Relaxed structures: Pm-3m ScAl3(100) on F-43m ZnS(110)

6 cells of ScAl3(100) on 5 of ZnS(110), with [012] along [1-11]; the film is strained by +4.1% and −1.9% in the plane and −0.5% along its normal. The learned potential PET-MAD placed the film on the substrate, for up to three pairs of terminations. DFT then relaxed up to 6 Å on each side of the interface, with the rest of the substrate held and the rest of the film rigid, and the same atoms of each slab alone.

The interface (54 Al, 50 S, 18 Sc and 50 Zn atoms), relaxed in r2SCAN+rVV10:
172
Lattice="-7.595 5.3705 0 -3.7975 -10.7409 0 0 0 43.2" pbc="T T F"
S -7.597 -6.62 6.873
S -3.799 -6.62 6.873
S -7.597 -1.25 6.873
S -3.799 -1.25 6.873
S -7.597 4.121 6.873
Zn -5.699 -7.673 7.439
Zn -9.497 -2.303 7.439
Zn -5.699 -2.303 7.439
Zn -1.902 -2.303 7.439
Zn -5.699 3.068 7.439
Zn -7.593 -5.374 8.814
Zn -3.796 -5.375 8.814
Zn -7.593 -0.004 8.814
Zn -3.796 -0.004 8.814
Zn -7.593 5.366 8.814
S -5.695 -9.398 8.915
S -9.493 -4.027 8.915
S -5.695 -4.027 8.915
S -1.898 -4.027 8.915
S -5.695 1.343 8.915
Zn -5.695 -8.045 10.821
S -7.594 -6.694 10.772
S -3.796 -6.694 10.772
Zn -9.493 -2.675 10.821
Zn -5.695 -2.675 10.821
Zn -1.898 -2.675 10.821
S -7.594 -1.324 10.772
S -3.796 -1.323 10.772
Zn -5.695 2.696 10.821
S -7.594 4.047 10.772
Zn -7.595 -5.37 12.692
Zn -3.797 -5.37 12.692
S -9.494 -4.028 12.692
S -5.696 -4.028 12.692
S -1.899 -4.028 12.692
Zn -7.595 0 12.692
Zn -3.797 0 12.692
Zn 0 0 12.692
S -5.696 1.343 12.692
S -1.899 1.343 12.692
Zn -5.696 -8.056 14.591
S -7.595 -6.713 14.591
S -3.797 -6.713 14.591
Zn -9.494 -2.685 14.591
Zn -5.696 -2.685 14.591
Zn -1.899 -2.685 14.591
S -7.595 -1.343 14.591
S -3.797 -1.343 14.591
Zn -5.696 2.685 14.591
S -7.595 4.028 14.591
Zn -7.595 -5.37 16.489
Zn -3.797 -5.37 16.489
S -9.494 -4.028 16.489
S -5.696 -4.028 16.489
S -1.899 -4.028 16.489
Zn -7.595 0 16.489
Zn -3.797 0 16.489
Zn 0 0 16.489
S -5.696 1.343 16.489
S -1.899 1.343 16.489
Zn -5.696 -8.056 18.388
S -7.595 -6.713 18.388
S -3.797 -6.713 18.388
Zn -9.494 -2.685 18.388
Zn -5.696 -2.685 18.388
Zn -1.899 -2.685 18.388
S -7.595 -1.343 18.388
S -3.797 -1.343 18.388
Zn -5.696 2.685 18.388
S -7.595 4.028 18.388
S -9.505 -4.142 20.139
Zn -7.555 0.066 20.249
Zn -7.559 -5.397 20.284
Zn -3.769 -5.36 20.285
S -5.683 -4.053 20.273
S -1.886 -4.022 20.316
Zn -3.806 0.019 20.287
Zn -0.059 -0.045 20.307
S -1.907 1.347 20.299
S -5.672 1.404 20.372
Zn -9.5 -2.607 21.789
S -7.558 -1.382 22.069
S -3.803 -1.393 22.132
Zn -5.654 -8.06 22.199
S -7.535 -6.678 22.201
S -3.783 -6.701 22.198
Zn -5.667 -2.77 22.191
S -7.676 3.999 22.199
Zn -1.937 -2.787 22.317
Zn -5.689 2.788 22.279
S -9.549 -4.043 23.628
Zn -7.596 -5.345 24.108
Zn -7.597 5.293 24.139
Zn -7.648 -0.603 24.208
S -2.022 1.384 24.174
S -1.953 -4.076 24.288
S -5.612 -3.876 24.261
Zn -3.914 -0.788 24.335
Zn -2.912 -7.298 24.373
S -5.721 2.276 24.604
Sc -3.873 -5.39 25.992
Sc -5.789 -2.016 26.136
Sc -7.72 1.553 26.128
Al -4.769 -8.147 26.191
Sc -7.727 -7.4 26.166
Sc -9.59 -3.858 26.178
Al -2.888 -2.727 26.174
Sc -1.995 -0.11 26.25
Al -4.911 0.647 26.275
Al -6.816 4.251 26.347
Al -6.789 -4.745 26.393
Al -8.683 -1.157 26.41
Al -3.914 -10.001 28.235
Al -2.969 -7.341 28.219
Al -5.76 -6.475 28.172
Al -8.69 -5.606 28.244
Al -2.021 -4.642 28.186
Al -4.809 -3.764 28.179
Al -7.694 -2.899 28.212
Al -1.067 -1.993 28.204
Al -6.744 -0.207 28.218
Al -2.966 1.619 28.215
Al -5.822 2.466 28.243
Al -3.907 -1.088 28.254
Al -8.664 -1.087 30.243
Al -4.845 -8.246 30.265
Sc -7.695 -7.361 30.258
Sc -3.901 -5.55 30.254
Al -6.743 -4.68 30.254
Sc -9.596 -3.779 30.268
Al -2.955 -2.869 30.258
Sc -5.813 -1.997 30.256
Sc -2.006 -0.181 30.252
Al -4.863 0.69 30.263
Sc -7.715 1.59 30.256
Al -6.756 4.273 30.272
Al -3.905 -10.039 32.301
Al -2.955 -7.356 32.299
Al -5.804 -6.458 32.301
Al -8.652 -5.566 32.299
Al -2.007 -4.668 32.301
Al -4.854 -3.776 32.299
Al -7.703 -2.878 32.301
Al -1.056 -1.986 32.299
Al -3.906 -1.088 32.301
Al -6.753 -0.196 32.299
Al -2.955 1.594 32.299
Al -5.804 2.492 32.301
Sc -7.704 -7.355 34.314
Sc -3.907 -5.565 34.314
Sc -9.603 -3.775 34.314
Sc -5.806 -1.984 34.314
Sc -2.008 -0.194 34.314
Sc -7.704 1.596 34.314
Al -4.856 -8.249 34.378
Al -6.755 -4.669 34.378
Al -2.957 -2.879 34.378
Al -8.654 -1.089 34.378
Al -4.856 0.701 34.378
Al -6.755 4.282 34.378
Al -3.907 -10.037 36.393
Al -2.954 -7.354 36.404
Al -5.806 -6.457 36.393
Al -8.65 -5.564 36.404
Al -2.008 -4.667 36.393
Al -4.852 -3.773 36.404
Al -7.705 -2.876 36.393
Al -1.055 -1.983 36.404
Al -3.907 -1.086 36.393
Al -6.751 -0.193 36.404
Al -2.954 1.597 36.404
Al -5.806 2.494 36.393

The strained slab of Pm-3m ScAl3(100) alone (54 Al and 18 Sc atoms), relaxed in r2SCAN+rVV10:
72
Lattice="-7.595 5.3705 0 -3.7975 -10.7409 0 0 0 24" pbc="T T F"
Sc -7.689 -7.387 6.867
Sc -3.891 -5.597 6.867
Sc -9.587 -3.807 6.867
Sc -5.79 -2.017 6.867
Sc -1.992 -0.226 6.867
Sc -7.689 1.564 6.867
Al -4.841 -8.282 6.951
Al -6.74 -4.702 6.951
Al -2.942 -2.911 6.951
Al -8.638 -1.121 6.951
Al -4.841 0.669 6.951
Al -6.74 4.249 6.951
Al -3.891 -10.072 8.892
Al -2.941 -7.387 8.891
Al -5.79 -6.492 8.892
Al -8.638 -5.597 8.891
Al -1.992 -4.702 8.892
Al -4.84 -3.807 8.891
Al -7.689 -2.912 8.892
Al -1.043 -2.017 8.891
Al -3.891 -1.121 8.892
Al -6.739 -0.227 8.891
Al -2.941 1.564 8.891
Al -5.79 2.459 8.892
Al -4.841 -8.282 10.966
Sc -7.689 -7.388 10.951
Sc -3.891 -5.597 10.951
Al -6.739 -4.702 10.966
Sc -9.587 -3.807 10.951
Al -2.942 -2.912 10.966
Sc -5.79 -2.017 10.951
Al -8.638 -1.122 10.966
Sc -1.992 -0.227 10.951
Al -4.841 0.668 10.966
Sc -7.689 1.563 10.951
Al -6.739 4.249 10.966
Al -3.891 -10.071 13
Al -2.941 -7.389 12.997
Al -5.79 -6.491 13
Al -8.637 -5.599 12.997
Al -1.993 -4.701 13
Al -4.84 -3.809 12.997
Al -7.689 -2.911 13
Al -1.042 -2.018 12.997
Al -3.891 -1.121 13
Al -6.739 -0.228 12.997
Al -2.941 1.562 12.997
Al -5.79 2.46 13
Sc -7.69 -7.388 15.013
Sc -3.893 -5.598 15.013
Sc -9.589 -3.807 15.013
Sc -5.792 -2.017 15.013
Sc -1.994 -0.227 15.013
Sc -7.69 1.563 15.013
Al -4.842 -8.282 15.076
Al -6.741 -4.702 15.076
Al -2.943 -2.912 15.076
Al -8.639 -1.121 15.076
Al -4.842 0.669 15.076
Al -6.741 4.249 15.076
Al -3.893 -10.07 17.092
Al -2.939 -7.386 17.103
Al -5.792 -6.489 17.092
Al -8.636 -5.596 17.103
Al -1.994 -4.699 17.092
Al -4.838 -3.806 17.103
Al -7.691 -2.909 17.092
Al -1.041 -2.016 17.103
Al -3.893 -1.119 17.092
Al -6.737 -0.226 17.103
Al -2.94 1.564 17.103
Al -5.792 2.461 17.092

The interface (54 Al, 50 S, 18 Sc and 50 Zn atoms), relaxed in r2SCAN+rVV10:
172
Lattice="-7.595 5.3705 0 -3.7975 -10.7409 0 0 0 43.2" pbc="T T F"
S -7.597 -6.62 6.826
S -3.799 -6.62 6.826
S -7.597 -1.25 6.826
S -3.799 -1.25 6.826
S -7.597 4.121 6.826
Zn -5.699 -7.673 7.391
Zn -9.497 -2.303 7.391
Zn -5.699 -2.303 7.391
Zn -1.902 -2.303 7.391
Zn -5.699 3.068 7.391
Zn -7.593 -5.374 8.766
Zn -3.796 -5.375 8.766
Zn -7.593 -0.004 8.766
Zn -3.796 -0.004 8.766
Zn -7.593 5.366 8.766
S -5.695 -9.398 8.868
S -9.493 -4.027 8.868
S -5.695 -4.027 8.868
S -1.898 -4.027 8.868
S -5.695 1.343 8.868
S -7.594 -6.694 10.725
S -3.796 -6.694 10.725
S -7.594 -1.324 10.725
S -3.796 -1.323 10.725
S -7.594 4.047 10.725
Zn -5.695 -8.045 10.774
Zn -9.493 -2.675 10.774
Zn -5.695 -2.675 10.774
Zn -1.898 -2.675 10.774
Zn -5.695 2.696 10.774
Zn -7.595 -5.37 12.645
Zn -3.797 -5.37 12.645
S -9.494 -4.028 12.645
S -5.696 -4.028 12.645
S -1.899 -4.028 12.645
Zn -7.595 0 12.645
Zn -3.797 0 12.645
Zn 0 0 12.645
S -5.696 1.343 12.645
S -1.899 1.343 12.645
Zn -5.696 -8.056 14.543
S -7.595 -6.713 14.543
S -3.797 -6.713 14.543
Zn -9.494 -2.685 14.543
Zn -5.696 -2.685 14.543
Zn -1.899 -2.685 14.543
S -7.595 -1.343 14.543
S -3.797 -1.343 14.543
Zn -5.696 2.685 14.543
S -7.595 4.028 14.543
Zn -7.595 -5.37 16.442
Zn -3.797 -5.37 16.442
S -9.494 -4.028 16.442
S -5.696 -4.028 16.442
S -1.899 -4.028 16.442
Zn -7.595 0 16.442
Zn -3.797 0 16.442
Zn 0 0 16.442
S -5.696 1.343 16.442
S -1.899 1.343 16.442
Zn -5.696 -8.056 18.341
S -7.595 -6.713 18.341
S -3.797 -6.713 18.341
Zn -9.494 -2.685 18.341
Zn -5.696 -2.685 18.341
Zn -1.899 -2.685 18.341
S -7.595 -1.343 18.341
S -3.797 -1.343 18.341
Zn -5.696 2.685 18.341
S -7.595 4.028 18.341
Zn -7.605 -5.348 20.218
Zn -3.817 -5.341 20.204
S -5.712 -4.012 20.219
Zn -7.591 0.032 20.217
S -5.653 1.293 20.197
S -9.513 -4.013 20.286
S -1.908 -4.041 20.256
Zn -3.752 -0.046 20.263
Zn -0.013 -0.019 20.267
S -1.895 1.338 20.25
S -7.578 -6.673 22.105
S -3.857 -6.677 22.085
Zn -5.721 -2.626 22.068
S -3.754 -1.42 22.135
S -7.615 -1.279 22.142
Zn -5.598 2.66 22.054
S -7.583 3.844 22.057
Zn -5.699 -8.07 22.167
Zn -9.549 -2.606 22.151
Zn -1.926 -2.844 22.265
S -1.664 1.12 23.919
Zn -7.773 -5.366 24.019
S -5.864 -3.918 23.965
S -5.338 1.375 23.951
Zn -4.163 -5.626 24.1
S -9.601 -3.74 24.21
Zn -6.975 -0.471 24.196
Zn -3.611 -0.236 24.151
Zn -7.659 4.701 24.182
S -2.118 -4.169 24.298
Al -5.584 -9.473 26.222
Al -6.371 -3.244 26.18
Al -9.134 -2.412 26.167
Al -8.373 0.31 26.228
Al -4.726 2.119 26.161
Al -7.432 3.146 26.209
Al -4.539 -6.789 26.264
Al -7.418 -6.097 26.306
Al -10.086 -5.105 26.268
Al -3.5 -4.164 26.292
Al -2.792 -1.399 26.288
Al -5.515 -0.629 26.328
Al -3.555 -8.635 28.096
Al -9.312 -6.824 28.233
Al -5.472 -5.098 28.197
Al -1.717 -3.235 28.24
Al -3.662 0.321 28.22
Sc -6.45 -7.766 28.287
Sc -2.575 -5.969 28.294
Sc -8.286 -4.145 28.295
Sc -4.555 -2.399 28.306
Al -7.356 -1.454 28.318
Sc -0.802 -0.526 28.303
Sc -6.511 1.259 28.258
Al -4.524 -6.861 30.285
Al -7.372 -5.951 30.293
Al -10.232 -5.05 30.269
Al -3.592 -4.173 30.289
Al -6.43 -3.267 30.302
Al -9.283 -2.373 30.293
Al -2.662 -1.465 30.299
Al -5.491 -0.561 30.287
Al -8.34 0.327 30.299
Al -1.715 1.214 30.291
Al -4.574 2.12 30.276
Al -7.407 3.019 30.293
Al -3.594 -8.632 32.324
Sc -6.443 -7.737 32.319
Al -9.29 -6.842 32.324
Sc -2.645 -5.946 32.319
Al -5.493 -5.052 32.324
Sc -8.341 -4.156 32.319
Al -1.695 -3.262 32.324
Sc -4.544 -2.366 32.319
Al -7.392 -1.472 32.324
Sc -0.746 -0.576 32.319
Al -3.594 0.319 32.324
Sc -6.443 1.214 32.319
Al -5.492 -9.523 34.38
Al -4.545 -6.837 34.38
Al -7.391 -5.943 34.38
Al -10.241 -5.046 34.38
Al -3.593 -4.153 34.38
Al -6.443 -3.256 34.38
Al -9.289 -2.362 34.38
Al -2.646 -1.466 34.38
Al -5.492 -0.572 34.38
Al -8.342 0.324 34.38
Al -4.545 2.114 34.38
Al -7.391 3.008 34.38
Al -3.595 -8.626 36.395
Sc -6.445 -7.733 36.379
Al -9.291 -6.836 36.395
Sc -2.647 -5.942 36.379
Al -5.494 -5.046 36.395
Sc -8.344 -4.152 36.379
Al -1.696 -3.256 36.395
Sc -4.546 -2.362 36.379
Al -7.393 -1.466 36.395
Sc -0.749 -0.572 36.379
Al -3.595 0.325 36.395
Sc -6.445 1.218 36.379

The strained slab of Pm-3m ScAl3(100) alone (54 Al and 18 Sc atoms), relaxed in r2SCAN+rVV10:
72
Lattice="-7.595 5.3705 0 -3.7975 -10.7409 0 0 0 24" pbc="T T F"
Al -4.544 -6.864 6.906
Al -7.389 -5.97 6.896
Al -10.24 -5.073 6.906
Al -3.592 -4.18 6.896
Al -6.443 -3.283 6.906
Al -9.288 -2.39 6.896
Al -2.645 -1.493 6.906
Al -5.491 -0.6 6.896
Al -8.341 0.297 6.906
Al -1.693 1.19 6.896
Al -4.544 2.087 6.906
Al -7.389 2.98 6.896
Al -3.596 -8.657 8.921
Al -5.495 -5.077 8.921
Al -1.697 -3.287 8.921
Al -7.393 -1.496 8.921
Al -3.596 0.294 8.921
Al -5.495 3.874 8.921
Sc -6.443 -7.762 8.987
Sc -2.646 -5.971 8.987
Sc -8.342 -4.181 8.987
Sc -4.544 -2.391 8.987
Sc -0.747 -0.601 8.987
Sc -6.443 1.189 8.987
Al -4.544 -6.865 10.999
Al -7.392 -5.973 11.001
Al -10.24 -5.075 10.999
Al -3.594 -4.183 11.001
Al -6.443 -3.285 10.999
Al -9.29 -2.393 11.001
Al -2.645 -1.495 10.999
Al -5.493 -0.603 11.001
Al -8.341 0.295 10.999
Al -1.695 1.188 11.001
Al -4.544 2.085 10.999
Al -7.392 2.978 11.001
Al -3.592 -8.656 13.033
Sc -6.441 -7.761 13.028
Sc -2.643 -5.971 13.028
Al -5.491 -5.076 13.033
Sc -8.339 -4.181 13.028
Al -1.693 -3.286 13.033
Sc -4.542 -2.39 13.028
Al -7.389 -1.496 13.033
Sc -0.744 -0.6 13.028
Al -3.592 0.294 13.033
Sc -6.441 1.19 13.028
Al -5.491 3.875 13.033
Al -4.542 -6.861 15.09
Al -7.388 -5.967 15.09
Al -10.239 -5.071 15.09
Al -3.591 -4.177 15.09
Al -6.441 -3.28 15.09
Al -9.287 -2.387 15.09
Al -2.644 -1.49 15.09
Al -5.49 -0.597 15.09
Al -8.34 0.3 15.09
Al -1.692 1.194 15.09
Al -4.542 2.09 15.09
Al -7.388 2.984 15.09
Al -3.593 -8.65 17.104
Sc -6.443 -7.757 17.088
Sc -2.645 -5.967 17.088
Al -5.492 -5.07 17.104
Sc -8.341 -4.177 17.088
Al -1.694 -3.28 17.104
Sc -4.544 -2.386 17.088
Al -7.39 -1.49 17.104
Sc -0.746 -0.596 17.088
Al -3.593 0.3 17.104
Sc -6.443 1.194 17.088
Al -5.492 3.881 17.104
